Relaxed structures from a DFT study of the gas-phase oxidative addition WCp2 + Si2H6 → W(SiH3)2Cp2

They can include metastable forms and fragments. Learned potentials proposed many of the starting structures.

A free molecule (10 C, 16 H, 2 Si and 1 W atoms, singlet), relaxed in ωB97X-D3(BJ):
29
pbc="F F F"
W -0.144 -0.154 0.091
C -0.831 0.068 -2.079
H -0.196 0.39 -2.903
C -1.045 -1.29 -1.654
H -0.602 -2.177 -2.101
C -2.01 -1.239 -0.604
H -2.408 -2.097 -0.066
C -2.385 0.125 -0.382
H -3.101 0.491 0.352
C -1.673 0.926 -1.308
H -1.776 2.002 -1.432
C -0.209 -1.671 1.8
H -0.823 -2.568 1.745
C 1.136 -1.56 1.34
H 1.761 -2.357 0.946
C 1.546 -0.206 1.609
H 2.53 0.213 1.418
C 0.467 0.484 2.248
H 0.484 1.511 2.61
C -0.618 -0.416 2.349
H -1.6 -0.185 2.761
Si 1.897 -0.246 -1.358
H 1.749 -1.201 -2.507
H 2.342 1.022 -2.024
H 3.124 -0.724 -0.644
Si 0.484 2.269 -0.038
H -0.455 3.187 0.697
H 1.825 2.568 0.556
H 0.532 2.836 -1.42

The reactants' complex (10 C, 16 H, 2 Si and 1 W atoms, triplet), relaxed in ωB97X-D3(BJ):
29
pbc="F F F"
W 0.194 0.061 1.063
C -0.357 -1.448 2.605
H -0.048 -1.393 3.647
C -1.594 -0.952 2.06
H -2.365 -0.41 2.605
C -1.657 -1.335 0.69
H -2.467 -1.096 0.003
C -0.475 -2.053 0.365
H -0.237 -2.478 -0.61
C 0.342 -2.132 1.542
H 1.279 -2.679 1.635
C 0.535 2.082 -0.049
H -0.046 2.409 -0.91
C 0.198 2.302 1.327
H -0.649 2.879 1.693
C 1.24 1.709 2.133
H 1.329 1.771 3.217
C 2.201 1.124 1.234
H 3.125 0.622 1.518
C 1.76 1.365 -0.1
H 2.269 1.037 -1.005
Si 0.573 -0.258 -3.275
H 0.76 -0.847 -4.63
H 1.273 -1.121 -2.29
H 1.202 1.09 -3.271
Si -1.71 -0.086 -2.85
H -2.018 0.887 -1.771
H -2.268 -1.414 -2.478
H -2.391 0.365 -4.096
